Relaxed crystal structures

Ba(C3H2O3N3)2·2H2O (P-1), relaxed in r2SCAN+rVV10:
{"group": "P-1", "cell": {"a": 7.079, "b": 8.579, "c": 9.364, "alpha": 84.46, "beta": 81.6, "gamma": 80.26}, "sites": [["Ba", "2i", 0.1151, 0.2337, 0.5013], ["C", "2i", 0.0579, 0.6924, 0.812], ["C", "2i", 0.1912, 0.0777, 0.8296], ["C", "2i", 0.2487, 0.517, 0.9715], ["C", "2i", 0.2812, 0.4865, 0.7148], ["C", "2i", 0.3633, 0.8871, 0.99], ["C", "2i", 0.4218, 0.8797, 0.7286], ["O", "2i", 0.0658, 0.1982, 0.8172], ["O", "2i", 0.0711, 0.1896, 0.2006], ["O", "2i", 0.1894, 0.5418, 0.3758], ["O", "2i", 0.2337, 0.9081, 0.4154], ["O", "2i", 0.2942, 0.4719, 0.0934], ["O", "2i", 0.3646, 0.4049, 0.6149], ["O", "2i", 0.3959, 0.8335, 0.113], ["O", "2i", 0.489, 0.1937, 0.375], ["N", "2i", 0.1103, 0.6439, 0.9485], ["N", "2i", 0.1442, 0.6137, 0.6975], ["N", "2i", 0.2265, 0.0153, 0.9671], ["N", "2i", 0.2883, 0.0086, 0.7128], ["N", "2i", 0.3328, 0.4423, 0.8522], ["N", "2i", 0.4612, 0.8232, 0.8676], ["H", "2i", 0.0424, 0.7055, 0.0375], ["H", "2i", 0.1599, 0.0759, 0.0565], ["H", "2i", 0.2275, 0.5383, 0.2716], ["H", "2i", 0.2822, 0.8857, 0.3155], ["H", "2i", 0.3066, 0.534, 0.4204], ["H", "2i", 0.3389, 0.8632, 0.4715], ["H", "2i", 0.4371, 0.3442, 0.8637], ["H", "2i", 0.4394, 0.2782, 0.1217]]}

NaBa4Sb3O12 (Im-3m), relaxed in r2SCAN+rVV10:
{"group": "Im-3m", "cell": {"a": 8.267}, "sites": [["Na", "2a", 0, 0, 0], ["Ba", "8c", 0.25, 0.25, 0.25], ["Sb", "6b", 0, 0.5, 0.5], ["O", "12d", 0.25, 0, 0.5], ["O", "12e", 0.2716, 0, 0]]}

BaNb2O6 (Pmma), relaxed in r2SCAN+rVV10:
{"group": "Pmma", "cell": {"a": 10.448, "b": 3.918, "c": 6.147}, "sites": [["Ba", "2e", 0.25, 0, 0.182], ["Nb", "4j", 0.0777, 0.5, 0.7145], ["O", "2b", 0, 0.5, 0], ["O", "2f", 0.25, 0.5, 0.8468], ["O", "4i", 0.0853, 0, 0.7196], ["O", "4j", 0.1083, 0.5, 0.3961]]}

BaCeO3 (R-3c), relaxed in r2SCAN+rVV10:
{"group": "R-3c", "cell": {"a": 6.256, "c": 15.038}, "sites": [["Ba", "6a", 0, 0, 0.25], ["Ce", "6b", 0, 0, 0], ["O", "18e", 0.4285, 0, 0.25]]}

BaCeO3 (R-3c), relaxed in HSE06+D3:
{"group": "R-3c", "cell": {"a": 6.188, "c": 14.905}, "sites": [["Ba", "6a", 0, 0, 0.25], ["Ce", "6b", 0, 0, 0], ["O", "18e", 0.4283, 0, 0.25]]}

Ba2CaTeO6 (Fm-3m), relaxed in r2SCAN+rVV10:
{"group": "Fm-3m", "cell": {"a": 8.377}, "sites": [["Ba", "8c", 0.25, 0.25, 0.25], ["Ca", "4a", 0, 0, 0], ["Te", "4b", 0.5, 0.5, 0.5], ["O", "24e", 0.27, 0, 0]]}

NaBa3SbO6 (R-3c), relaxed in r2SCAN+rVV10:
{"group": "R-3c", "cell": {"a": 10.24, "c": 11.898}, "sites": [["Na", "6a", 0, 0, 0.25], ["Ba", "18e", 0.3505, 0, 0.25], ["Sb", "6b", 0, 0, 0], ["O", "36f", 0.0175, 0.1679, 0.4007]]}

BaCO3 (Pnma), relaxed in r2SCAN+rVV10:
{"group": "Pnma", "cell": {"a": 6.274, "b": 5.322, "c": 8.932}, "sites": [["Ba", "4c", 0.2455, 0.25, 0.0837], ["C", "4c", 0.0861, 0.25, 0.7441], ["O", "4c", 0.0932, 0.25, 0.5998], ["O", "8d", 0.0862, 0.0402, 0.8164]]}

Ba2Ca(BO3)2 (C2/m), relaxed in r2SCAN+rVV10:
{"group": "C2/m", "cell": {"a": 9.65, "b": 5.435, "c": 6.571, "beta": 119.65}, "sites": [["Ba", "4i", 0.2121, 0, 0.684], ["Ca", "2a", 0, 0, 0], ["B", "4i", 0.4368, 0, 0.2465], ["O", "4i", 0.2765, 0, 0.178], ["O", "8j", 0.0173, 0.2802, 0.2743]]}

Ba3(AsO4)2 (R-3m), relaxed in r2SCAN+rVV10:
{"group": "R-3m", "cell": {"a": 5.745, "c": 21.214}, "sites": [["Ba", "3a", 0, 0, 0], ["Ba", "6c", 0, 0, 0.2058], ["As", "6c", 0, 0, 0.4072], ["O", "6c", 0, 0, 0.3278], ["O", "18h", 0.1604, 0.8396, 0.5656]]}
